Relaxed structures from a DFT study of an O vacancy near the interface of nitrided SiO2 on the polar faces of 4H-SiC

They can include metastable forms and reference structures, such as a clean host or a free molecule. Learned potentials proposed many of the starting structures, and made any amorphous part.

A periodic cell (C83H3N13O61Si122, charge +2), relaxed in r2SCAN:
282
Lattice="11.0972 0 0 -0.4268 11.089 0 -0.4669 -0.38 26.8402" pbc="T T T"
C 7.996 0.698 0.557
C 2.047 2.057 0.706
C 3.314 7.286 0.697
C 0.234 7.934 0.665
C 10.143 2.929 0.782
C 1.226 5.051 0.848
C 6.364 6.514 0.754
N 5.016 1.37 0.913
N 7.107 3.599 0.949
N 8.386 8.777 0.876
N 5.418 9.557 0.858
N 2.46 10.241 0.926
N 10.555 10.964 0.882
N 4.204 4.278 0.959
N 9.262 5.818 0.987
Si 9.746 1.124 1.315
Si 5.046 7.848 1.294
Si 2.01 8.542 1.327
Si 10.059 9.278 1.28
Si 7.113 9.991 1.26
Si 1.589 0.315 1.356
Si 6.685 1.9 1.357
Si 3.773 2.584 1.366
Si 0.78 3.327 1.422
Si 8.785 4.133 1.423
Si 5.853 4.77 1.425
Si 2.956 5.509 1.42
Si 8.064 7.07 1.41
Si 4.149 10.749 1.36
Si -0.147 6.243 1.456
C 1.584 0.373 3.24
C 9.69 1.127 3.208
C 6.713 1.851 3.239
C 5.003 7.766 3.2
C 1.999 8.489 3.22
C 10.134 9.229 3.195
C 7.134 10.02 3.181
C 4.147 10.726 3.243
C 3.718 2.586 3.254
C 0.75 3.327 3.283
C 8.837 4.081 3.287
C 5.862 4.823 3.289
C 2.887 5.558 3.284
C -0.113 6.281 3.305
C 7.989 7.05 3.277
Si 8.844 10.477 3.838
Si 6.279 0.133 3.874
Si 3.291 0.863 3.887
Si 0.305 1.598 3.88
Si 8.41 2.347 3.884
Si 5.429 3.086 3.896
Si 2.457 3.824 3.908
Si 10.551 4.555 3.914
Si 7.56 5.321 3.916
Si 4.587 6.055 3.901
Si 1.595 6.779 3.901
Si 9.697 7.531 3.9
Si 6.705 8.289 3.861
Si 3.714 8.999 3.86
Si 0.727 9.731 3.865
C 8.833 10.472 5.744
C 6.271 0.131 5.773
C 3.286 0.867 5.78
C 0.296 1.602 5.77
C 8.408 2.344 5.775
C 5.427 3.088 5.783
C 2.442 3.829 5.791
C 10.543 4.562 5.793
C 7.552 5.316 5.796
C 4.575 6.055 5.788
C 1.583 6.783 5.792
C 9.685 7.529 5.787
C 6.691 8.273 5.767
C 3.707 8.996 5.767
C 0.723 9.729 5.763
Si 1.576 0.364 6.388
Si 9.684 1.103 6.382
Si 6.701 1.853 6.406
Si 3.721 2.595 6.404
Si 0.73 3.33 6.401
Si 8.827 4.077 6.399
Si 5.845 4.817 6.416
Si 2.869 5.557 6.411
Si -0.133 6.296 6.404
Si 7.973 7.04 6.41
Si 4.987 7.775 6.411
Si 2.002 8.505 6.413
Si 10.113 9.25 6.4
Si 7.123 9.991 6.395
Si 4.135 10.722 6.403
C 1.57 0.36 8.271
C 9.676 1.099 8.263
C 6.692 1.856 8.298
C 3.718 2.599 8.286
C 0.722 3.334 8.286
C 8.814 4.082 8.275
C 5.832 4.815 8.309
C 2.863 5.558 8.296
C -0.146 6.3 8.286
C 7.966 7.035 8.307
C 4.976 7.769 8.307
C 1.992 8.503 8.316
C 10.105 9.252 8.297
C 7.112 9.987 8.292
C 4.125 10.72 8.303
Si -0.134 -0.112 8.917
Si 7.971 0.622 8.917
Si 4.981 1.361 8.926
Si 2.017 2.075 8.877
Si 10.079 2.832 8.858
Si 7.115 3.587 8.927
Si 4.127 4.323 8.947
Si 1.15 5.091 8.892
Si 9.254 5.798 8.926
Si 6.254 6.54 8.94
Si 0.278 8.014 8.94
Si 8.395 8.763 8.923
Si 5.403 9.486 8.935
Si 2.412 10.229 8.94
Si 3.271 7.273 8.957
C 2.016 2.067 10.742
C 10.066 2.831 10.713
C -0.137 -0.105 10.828
C 7.965 0.625 10.818
C 4.966 1.361 10.825
C 7.114 3.591 10.828
C 1.146 5.105 10.766
C 9.25 5.795 10.838
C 6.246 6.537 10.846
C 8.386 8.767 10.82
C 5.386 9.474 10.842
C 4.12 4.325 10.868
C 3.253 7.268 10.88
C 0.257 8.011 10.857
C 2.395 10.224 10.857
Si 0.709 3.332 11.154
Si 9.683 1.138 11.418
Si 6.676 1.863 11.421
Si 8.842 4.055 11.428
Si 7.961 7.039 11.429
Si 10.087 9.269 11.446
Si 7.093 9.989 11.43
Si 4.111 10.719 11.442
Si 1.56 0.393 11.478
Si 3.674 2.592 11.453
Si 5.839 4.813 11.48
Si 2.823 5.54 11.513
Si -0.144 6.274 11.49
Si 4.958 7.745 11.503
Si 1.954 8.497 11.488
C 0.707 3.333 12.883
C 9.693 1.164 13.329
C 6.656 1.867 13.296
C 7.958 7.047 13.304
C 7.078 9.998 13.323
C 4.097 10.705 13.335
C 3.647 2.598 13.368
C 8.874 4.039 13.356
C 5.876 4.812 13.41
C 1.921 8.501 13.394
C 10.066 9.296 13.36
C 1.549 0.42 13.473
C 2.8 5.51 13.498
C -0.158 6.257 13.478
C 4.93 7.717 13.453
Si 6.215 0.141 13.902
Si 0.323 1.839 13.895
Si 8.373 2.35 13.91
Si 2.18 3.731 13.91
Si -0.406 4.379 13.906
Si 7.636 5.314 13.919
Si 9.628 7.575 13.943
Si 3.643 8.993 13.94
Si 8.774 10.538 13.893
Si 3.289 0.874 13.99
Si 5.383 3.093 13.963
Si 6.665 8.261 13.971
Si 0.646 9.772 14.033
Si 4.545 5.948 14.108
Si 1.536 6.764 14.118
C 0.689 3.291 15.209
O 7.965 5.429 15.538
H 6.698 8.272 15.456
O 3.578 0.91 15.629
O 8.346 2.158 15.571
O 3.412 9.029 15.573
O 8.55 10.683 15.558
N 6.26 0.35 15.664
N 5.323 3.009 15.72
N 9.414 7.791 15.682
O 4.645 5.641 15.775
N 0.583 9.536 15.816
N 1.572 6.94 15.923
Si 7.879 0.703 16.107
Si 5.004 1.388 16.27
H 0.668 3.268 16.299
Si 2.029 8.608 16.295
Si 8.949 6.319 16.445
Si 5.069 4.372 16.722
Si 10.352 8.821 16.653
O 10.351 5.524 16.791
Si 0.568 6.403 17.227
O 7.947 0.589 17.718
O 6.36 4.715 17.679
O 8.143 6.713 17.78
O -0.093 7.834 17.783
O 2.352 8.837 17.839
O 4.886 1.436 17.901
O 3.972 3.896 17.877
O 9.456 9.704 17.971
O 1.224 5.812 18.607
Si 7.063 5.827 18.588
Si 7.898 10.399 18.567
O 0.647 0.322 18.783
Si 4.115 2.564 18.795
O 6.743 9.348 18.821
O 5.939 6.831 19.143
O 2.655 2.001 19.236
Si 2.662 8.933 19.393
Si 10.216 10.411 19.379
O 4.228 8.692 19.628
Si 5.771 8.326 19.682
O 9.181 -0.122 19.825
Si 1.928 0.685 19.763
O 7.935 5.191 19.806
O 2.441 10.469 19.863
Si 0.9 6.449 20.084
O 4.934 2.816 20.182
O 1.691 7.877 20.159
O 10.352 6.343 20.264
O -0.284 9.657 20.674
Si 9.056 5.624 20.887
O 6.255 8.378 21.201
O 1.273 0.848 21.253
O 1.408 5.644 21.387
O 9.342 4.133 21.63
Si 5.284 2.607 21.733
O 6.765 3.367 21.927
Si 0.275 10.567 21.948
O 8.43 6.534 22.038
O 5.627 1.088 22.136
Si 8.289 3.056 22.079
O 7.616 10.372 22.172
Si 6.567 9.195 22.538
O 8.836 1.7 22.587
O 4.151 3.129 22.73
O 1.396 9.856 22.841
O 10.558 -0.198 22.898
Si 1.416 5.783 23.003
Si 9.022 0.132 23.113
O 5.249 9.826 23.19
Si 5.325 0.269 23.516
O 2.001 4.392 23.534
Si 7.741 6.722 23.488
O 2.354 7.004 23.465
O 7.227 8.229 23.612
O 6.518 5.668 23.655
O -0.036 6.031 23.663
O 3.756 0.327 23.782
Si 3.314 3.633 24.044
Si 2.16 10.383 24.186
O 8.614 -0.107 24.649
O 4.662 7.26 24.586
O 8.755 6.572 24.692
O 6.189 0.864 24.758
O 4.352 4.608 24.797
Si 5.394 5.836 24.821
Si 3.09 7.553 24.79
O 2.795 9.123 24.941
O 2.716 2.513 25.038
O 1.582 0.132 25.115
Si 10.205 6.023 25.054
O 0.001 2.157 25.183
O 8.334 2.311 25.275
O 9.965 4.443 25.396
Si 7.621 0.831 25.561
Si 1.479 1.655 25.682
Si 9.779 2.886 25.819
O 2.616 6.726 26.101
O -0.227 7.111 26.083
O 6.208 5.915 26.198
H 0.811 4.673 26.597

A periodic cell (C83H3N13O61Si122, charge +2), relaxed in r2SCAN:
282
Lattice="11.0972 0 0 -0.4268 11.089 0 -0.4669 -0.38 26.8402" pbc="T T T"
C 8 0.705 0.532
C 2.037 2.052 0.716
C 3.292 7.276 0.676
C 0.218 7.937 0.669
C 10.14 2.935 0.797
C 6.346 6.509 0.753
N 5.015 1.376 0.929
C 1.227 5.052 0.872
N 8.386 8.785 0.891
N 5.415 9.569 0.869
N 2.461 10.25 0.946
N 10.553 10.969 0.903
N 7.103 3.607 0.976
N 4.2 4.279 0.984
N 9.256 5.822 1.011
Si 7.115 10.015 1.24
Si 9.735 1.136 1.299
Si 6.693 1.9 1.34
Si 5.038 7.861 1.274
Si 2.004 8.56 1.323
Si 10.056 9.292 1.289
Si 1.585 0.326 1.357
Si 3.764 2.582 1.359
Si 0.774 3.324 1.422
Si 8.786 4.131 1.423
Si 5.848 4.771 1.437
Si 2.953 5.505 1.428
Si 8.06 7.077 1.401
Si 4.149 10.762 1.357
Si -0.15 6.241 1.46
C 9.691 1.133 3.214
C 6.718 1.857 3.243
C 4.998 7.773 3.195
C 2 8.494 3.224
C 10.134 9.237 3.211
C 7.136 10.031 3.184
C 1.586 0.378 3.255
C 3.719 2.591 3.265
C 0.753 3.333 3.296
C 8.838 4.088 3.3
C 5.861 4.828 3.308
C 2.889 5.564 3.301
C -0.114 6.288 3.318
C 7.983 7.057 3.283
C 4.149 10.735 3.254
Si 8.84 10.493 3.844
Si 6.282 0.145 3.879
Si 3.292 0.873 3.895
Si 0.303 1.607 3.886
Si 8.411 2.356 3.889
Si 5.431 3.09 3.9
Si 2.458 3.829 3.915
Si 10.552 4.561 3.921
Si 7.562 5.329 3.922
Si 4.588 6.064 3.907
Si 1.595 6.787 3.908
Si 9.695 7.54 3.906
Si 6.705 8.304 3.859
Si 3.715 9.013 3.866
Si 0.725 9.745 3.875
C 6.28 0.141 5.787
C 3.294 0.876 5.795
C 0.304 1.609 5.783
C 8.416 2.353 5.788
C 5.437 3.096 5.795
C 2.452 3.837 5.804
C 10.553 4.572 5.806
C 7.562 5.327 5.808
C 4.585 6.067 5.799
C 1.591 6.795 5.803
C 9.691 7.54 5.798
C 6.697 8.287 5.774
C 3.714 9.008 5.778
C 0.731 9.738 5.778
C 8.84 10.482 5.757
Si 1.587 0.373 6.406
Si 9.695 1.111 6.399
Si 6.713 1.861 6.422
Si 3.734 2.602 6.418
Si 0.742 3.336 6.413
Si 8.84 4.085 6.412
Si 5.858 4.825 6.426
Si 2.882 5.565 6.42
Si -0.122 6.304 6.416
Si 7.983 7.051 6.423
Si 5 7.785 6.424
Si 2.013 8.514 6.43
Si 10.121 9.259 6.418
Si 7.133 10 6.412
Si 4.147 10.731 6.42
C 1.582 0.374 8.291
C 9.688 1.113 8.283
C 6.705 1.872 8.316
C 3.732 2.613 8.301
C 0.734 3.346 8.298
C 8.826 4.099 8.288
C 5.847 4.832 8.318
C 2.877 5.573 8.302
C -0.136 6.32 8.296
C 7.979 7.056 8.319
C 4.991 7.789 8.319
C 2.004 8.522 8.332
C 10.117 9.271 8.315
C 7.126 10.005 8.311
C 4.139 10.737 8.321
Si 2.037 2.087 8.905
Si 10.094 2.844 8.882
Si 1.166 5.103 8.903
Si 9.268 5.813 8.947
Si -0.117 -0.098 8.953
Si 7.987 0.636 8.953
Si 5 1.373 8.956
Si 7.133 3.601 8.951
Si 4.148 4.336 8.961
Si 6.274 6.554 8.959
Si 3.289 7.288 8.972
Si 0.292 8.03 8.969
Si 8.413 8.78 8.957
Si 5.423 9.502 8.965
Si 2.433 10.243 8.973
C 10.077 2.851 10.732
C 2.041 2.083 10.767
C 7.132 3.615 10.845
C 1.157 5.125 10.764
C 9.264 5.819 10.847
C -0.115 -0.079 10.859
C 7.982 0.65 10.851
C 4.987 1.383 10.851
C 4.141 4.346 10.868
C 6.268 6.563 10.853
C 3.273 7.288 10.877
C 0.27 8.036 10.877
C 8.408 8.799 10.851
C 5.41 9.502 10.866
C 2.419 10.247 10.883
Si 0.719 3.357 11.176
Si 1.579 0.414 11.536
Si 9.698 1.165 11.473
Si 6.69 1.896 11.474
Si 3.696 2.623 11.491
Si 8.855 4.087 11.467
Si 5.854 4.843 11.505
Si 2.833 5.56 11.514
Si -0.134 6.297 11.515
Si 7.979 7.069 11.464
Si 4.975 7.772 11.522
Si 1.972 8.517 11.515
Si 10.105 9.305 11.513
Si 7.111 10.021 11.494
Si 4.132 10.748 11.495
C 0.729 3.343 12.899
C 6.677 1.907 13.339
C 7.988 7.08 13.322
C 9.717 1.193 13.37
C 3.683 2.634 13.392
C 8.895 4.072 13.379
C 5.896 4.854 13.411
C 2.816 5.522 13.441
C 4.959 7.744 13.437
C 1.957 8.505 13.392
C 10.099 9.339 13.42
C 7.104 10.031 13.38
C 4.134 10.734 13.381
C 1.584 0.434 13.517
C -0.138 6.27 13.457
Si 0.347 1.863 13.937
Si 2.201 3.76 13.924
Si -0.383 4.406 13.939
Si 6.249 0.187 14
Si 3.324 0.912 14.04
Si 8.395 2.388 13.969
Si 5.412 3.158 14.033
Si 7.649 5.356 13.957
Si 9.662 7.609 13.994
Si 6.687 8.284 14.011
Si 3.669 9.007 13.963
Si 8.786 10.587 14.014
Si 4.537 5.987 14.087
Si 1.551 6.754 14.109
Si 0.703 9.763 14.117
C 0.728 3.324 15.226
H 6.692 8.27 15.49
O 8.378 2.245 15.603
O 7.923 5.478 15.566
O 3.465 8.967 15.579
O 8.529 10.803 15.645
N 6.297 0.452 15.735
O 3.63 1 15.655
O 4.526 5.706 15.717
N 9.478 7.803 15.695
N 5.363 3.144 15.786
N 1.612 6.808 15.869
N 0.718 9.442 15.856
Si 7.905 0.828 16.284
Si 5.045 1.5 16.329
H 0.714 3.299 16.314
Si 2.118 8.442 16.327
Si 8.962 6.343 16.466
O 10.338 5.462 16.691
Si 10.447 8.795 16.745
Si 4.995 4.541 16.781
Si 0.593 6.263 17.192
O 0.011 7.689 17.742
O 6.083 5.258 17.752
O 8.213 6.8 17.786
O 2.593 8.357 17.839
O 7.845 1.042 17.86
O 4.882 1.544 17.934
O 3.897 3.96 17.863
O 9.705 9.688 17.867
O 1.151 5.649 18.599
Si 6.849 6.432 18.569
Si 3.911 2.587 18.743
O 5.967 7.791 18.694
O 0.21 0.679 18.806
O 2.423 1.985 18.829
Si 9.953 10.508 19.24
O 1.982 10.406 19.268
Si 7.58 0.584 19.413
Si 2.43 8.854 19.358
O 6.011 10.476 19.408
Si 1.672 0.742 19.5
O 8.971 -0.128 19.809
Si 5.509 8.95 19.752
O 7.411 5.871 19.972
Si 0.665 6.35 20.028
O 3.912 8.869 19.985
O 10.129 6.127 20.116
O 1.4 7.827 20.098
O 4.443 2.688 20.25
O 8.857 3.732 20.548
O -0.42 9.845 20.57
Si 8.785 5.371 20.685
Si 7.892 2.488 21.041
O 1.451 0.867 21.116
O 6.15 8.48 21.145
O 1.209 5.624 21.374
O 6.549 3.239 21.599
Si 5.11 2.515 21.705
Si 0.228 10.705 21.812
O 5.467 0.98 22.127
O 8.603 5.778 22.24
O 7.742 10.264 22.158
O 8.59 1.74 22.326
Si 6.668 9.124 22.507
O 10.585 0.123 22.789
O 4.107 3.069 22.826
O 1.282 9.917 22.767
Si 9.002 0.298 22.946
Si 1.339 5.732 22.973
O 7.375 7.962 23.32
Si 7.759 6.416 23.443
O 2.407 6.86 23.424
O 5.464 9.784 23.363
Si 5.333 0.194 23.544
O 1.884 4.313 23.497
O 6.403 5.557 23.688
O -0.033 6.102 23.739
O 3.77 0.159 23.867
Si 3.225 3.622 24.048
Si 2.058 10.327 24.136
O 8.624 0.039 24.524
O 4.623 7.279 24.707
O 6.143 0.912 24.777
O 4.181 4.662 24.838
Si 5.312 5.81 24.837
O 8.66 6.449 24.776
Si 3.024 7.49 24.764
O 2.568 9.012 24.907
O 1.544 0.098 25.128
O 2.671 2.501 25.076
Si 10.162 6.024 25.072
O -0.037 2.121 25.212
O 8.293 2.387 25.334
Si 7.616 0.887 25.475
O 10.054 4.453 25.486
Si 1.444 1.62 25.669
Si 9.764 2.898 25.812
O 2.541 6.686 26.119
O -0.287 7.15 26.111
O 6.153 5.844 26.22
H 0.81 4.674 26.623

A periodic cell (C83H3N13O61Si122, charge +2), relaxed in r2SCAN:
282
Lattice="11.0972 0 0 -0.4268 11.089 0 -0.4669 -0.38 26.8402" pbc="T T T"
C 8 0.709 0.574
C 2.04 2.063 0.714
C 3.297 7.286 0.704
C 0.212 7.953 0.673
C 10.141 2.945 0.812
C 6.35 6.521 0.766
N 5.016 1.385 0.923
C 1.219 5.064 0.86
N 8.379 8.792 0.882
N 5.412 9.571 0.865
N 2.456 10.257 0.935
N 10.553 10.979 0.897
N 7.101 3.614 0.972
N 4.199 4.293 0.971
N 9.254 5.832 0.994
Si 9.745 1.14 1.335
Si 5.035 7.86 1.293
Si 2.001 8.557 1.325
Si 10.051 9.297 1.298
Si 7.108 10.009 1.272
Si 1.586 0.329 1.371
Si 6.684 1.913 1.37
Si 3.77 2.596 1.372
Si 0.777 3.339 1.436
Si 8.778 4.146 1.442
Si 5.847 4.782 1.447
Si 2.949 5.518 1.438
Si 8.055 7.084 1.416
Si 4.146 10.766 1.368
Si -0.155 6.256 1.465
C 9.69 1.144 3.224
C 4.997 7.782 3.202
C 1.994 8.505 3.222
C 10.129 9.248 3.208
C 7.132 10.037 3.191
C 1.582 0.389 3.253
C 6.713 1.867 3.251
C 3.717 2.601 3.263
C 0.751 3.344 3.296
C 8.834 4.1 3.302
C 5.858 4.838 3.306
C 2.884 5.572 3.298
C -0.117 6.299 3.312
C 7.983 7.067 3.282
C 4.145 10.743 3.251
Si 6.278 0.15 3.885
Si 3.291 0.88 3.897
Si 0.306 1.616 3.894
Si 8.41 2.365 3.897
Si 5.428 3.101 3.907
Si 2.457 3.839 3.921
Si 10.551 4.573 3.925
Si 7.558 5.339 3.928
Si 4.584 6.073 3.911
Si 1.593 6.797 3.909
Si 9.693 7.549 3.909
Si 6.701 8.307 3.867
Si 3.711 9.016 3.865
Si 0.725 9.748 3.875
Si 8.841 10.496 3.852
C 6.274 0.151 5.784
C 3.289 0.887 5.79
C 0.3 1.622 5.782
C 8.41 2.366 5.787
C 5.429 3.108 5.793
C 2.446 3.849 5.802
C 10.547 4.584 5.803
C 7.555 5.339 5.806
C 4.577 6.077 5.796
C 1.585 6.805 5.798
C 9.686 7.551 5.794
C 6.692 8.296 5.773
C 3.708 9.017 5.773
C 0.726 9.749 5.772
C 8.835 10.493 5.756
Si 1.58 0.384 6.399
Si 9.688 1.125 6.394
Si 6.704 1.875 6.416
Si 3.724 2.615 6.414
Si 0.734 3.351 6.411
Si 8.831 4.1 6.407
Si 5.848 4.839 6.423
Si 2.873 5.578 6.418
Si -0.13 6.319 6.411
Si 7.976 7.065 6.418
Si 4.99 7.798 6.418
Si 2.005 8.527 6.421
Si 10.116 9.272 6.41
Si 7.126 10.012 6.406
Si 4.138 10.743 6.412
C 1.578 0.384 8.281
C 9.684 1.124 8.274
C 6.699 1.881 8.307
C 3.725 2.623 8.294
C 0.73 3.358 8.294
C 8.821 4.109 8.281
C 5.84 4.841 8.314
C 2.871 5.582 8.301
C -0.138 6.328 8.291
C 7.973 7.064 8.313
C 4.985 7.796 8.314
C 2 8.529 8.324
C 10.113 9.278 8.306
C 7.12 10.012 8.302
C 4.132 10.744 8.312
Si -0.124 -0.086 8.929
Si 7.979 0.648 8.927
Si 4.988 1.385 8.934
Si 2.025 2.099 8.887
Si 10.087 2.86 8.864
Si 7.123 3.614 8.931
Si 1.157 5.117 8.896
Si 9.26 5.828 8.928
Si 6.264 6.567 8.945
Si 8.406 8.791 8.935
Si 5.412 9.513 8.944
Si 4.136 4.347 8.95
Si 3.28 7.299 8.961
Si 0.286 8.042 8.95
Si 2.421 10.254 8.952
C 10.076 2.864 10.718
C -0.122 -0.074 10.84
C 7.977 0.656 10.827
C 4.978 1.387 10.834
C 2.029 2.093 10.753
C 7.125 3.623 10.83
C 1.155 5.134 10.765
C 9.26 5.832 10.834
C 6.263 6.569 10.849
C 8.405 8.803 10.835
C 4.133 4.352 10.867
C 3.267 7.295 10.879
C 0.269 8.043 10.867
C 5.402 9.505 10.851
C 2.409 10.251 10.87
Si 0.721 3.361 11.158
Si 9.697 1.171 11.423
Si 6.686 1.896 11.423
Si 8.853 4.098 11.424
Si 7.978 7.075 11.439
Si 7.109 10.022 11.444
Si 1.574 0.419 11.496
Si 3.688 2.621 11.46
Si 5.851 4.846 11.481
Si 2.835 5.566 11.504
Si -0.136 6.305 11.49
Si 4.974 7.774 11.502
Si 1.97 8.521 11.496
Si 10.107 9.305 11.472
Si 4.125 10.747 11.455
C 0.721 3.361 12.886
C 9.708 1.207 13.329
C 6.669 1.908 13.297
C 8.886 4.098 13.347
C 7.981 7.092 13.314
C 7.099 10.035 13.339
C 3.667 2.631 13.378
C 5.888 4.852 13.409
C 4.953 7.746 13.441
C 1.945 8.516 13.398
C 10.096 9.342 13.397
C 4.116 10.733 13.352
C 1.568 0.446 13.498
C 2.814 5.532 13.468
C -0.152 6.287 13.463
Si 6.236 0.179 13.909
Si 0.339 1.872 13.904
Si 8.392 2.413 13.875
Si 2.195 3.763 13.907
Si -0.393 4.416 13.903
Si 7.643 5.365 13.926
Si 3.667 9.008 13.942
Si 8.793 10.588 13.921
Si 3.309 0.907 13.999
Si 5.401 3.141 13.973
Si 9.653 7.619 13.97
Si 6.682 8.296 13.976
Si 4.547 5.983 14.091
Si 1.541 6.761 14.092
Si 0.694 9.784 14.078
C 0.705 3.334 15.211
O 8.368 2.295 15.535
H 6.701 8.305 15.462
O 3.605 0.955 15.636
O 7.922 5.503 15.553
O 3.462 8.978 15.576
O 8.549 10.805 15.578
N 6.295 0.426 15.669
N 5.348 3.079 15.743
N 9.461 7.843 15.705
O 4.597 5.684 15.756
N 1.568 6.845 15.886
N 0.699 9.492 15.858
Si 7.904 0.852 16.07
Si 5.025 1.45 16.268
H 0.684 3.31 16.302
Si 2.099 8.478 16.292
Si 8.918 6.393 16.453
Si 5.035 4.447 16.735
Si 10.435 8.845 16.722
O 10.277 5.523 16.799
Si 0.55 6.336 17.2
O 7.931 0.937 17.706
O 6.245 4.955 17.73
O 8.101 6.846 17.774
O -0.025 7.771 17.781
O 2.571 8.402 17.828
O 4.911 1.462 17.899
O 3.968 3.915 17.889
O 9.665 9.761 17.897
Si 6.857 6.183 18.548
O 1.12 5.722 18.623
O 6.033 9.887 18.567
Si 7.292 10.809 18.655
Si 4.035 2.545 18.757
O 0.18 0.751 18.942
O 5.707 7.278 18.86
O 2.521 2.01 18.959
Si 2.404 8.894 19.331
O 1.941 10.435 19.283
Si 9.968 10.534 19.305
Si 1.695 0.793 19.566
Si 5.433 8.682 19.575
O 8.823 -0.276 19.767
O 7.529 5.749 19.974
O 3.901 8.877 19.97
Si 0.735 6.412 20.057
O 1.399 7.902 20.138
O 4.726 2.632 20.224
O 10.169 6.258 20.262
O 9.063 3.686 20.596
Si 8.927 5.329 20.626
O -0.484 9.925 20.676
O 6.349 8.91 20.848
O 1.524 0.89 21.179
O 1.269 5.643 21.367
Si 5.232 2.463 21.744
O 6.619 3.337 21.824
Si 8.199 3.3 21.927
Si 0.269 10.767 21.891
O 5.67 0.945 22.132
O 8.493 5.16 22.316
Si 6.888 9.186 22.329
O 7.941 10.403 22.26
O 8.73 1.993 22.664
O 7.586 7.768 22.686
O 4.136 2.965 22.796
O 1.287 9.903 22.794
O -0.41 0.32 22.855
Si 1.366 5.718 22.981
Si 9.125 0.435 23.138
O 5.676 9.681 23.277
O 1.94 4.287 23.423
Si 7.758 6.33 23.37
O 2.381 6.875 23.445
Si 5.472 0.078 23.515
O 6.372 5.609 23.672
O -0.051 6.026 23.694
O 3.894 0.019 23.752
Si 3.26 3.584 24.013
Si 2.117 10.32 24.144
O 8.695 6.551 24.625
O 8.745 0.057 24.664
O 4.614 7.293 24.658
O 6.229 0.79 24.766
O 4.216 4.643 24.765
Si 3.012 7.483 24.799
Si 5.289 5.834 24.86
O 2.567 9.007 24.937
O 2.693 2.496 25.049
O 1.617 0.15 25.077
Si 10.162 6.036 25.068
O -0.028 2.166 25.215
O 8.274 2.385 25.366
O 9.945 4.464 25.425
Si 7.646 0.865 25.585
Si 1.456 1.646 25.688
Si 9.754 2.908 25.852
O 2.566 6.656 26.119
O -0.309 7.151 26.082
O 6.15 5.869 26.206
H 0.809 4.686 26.61
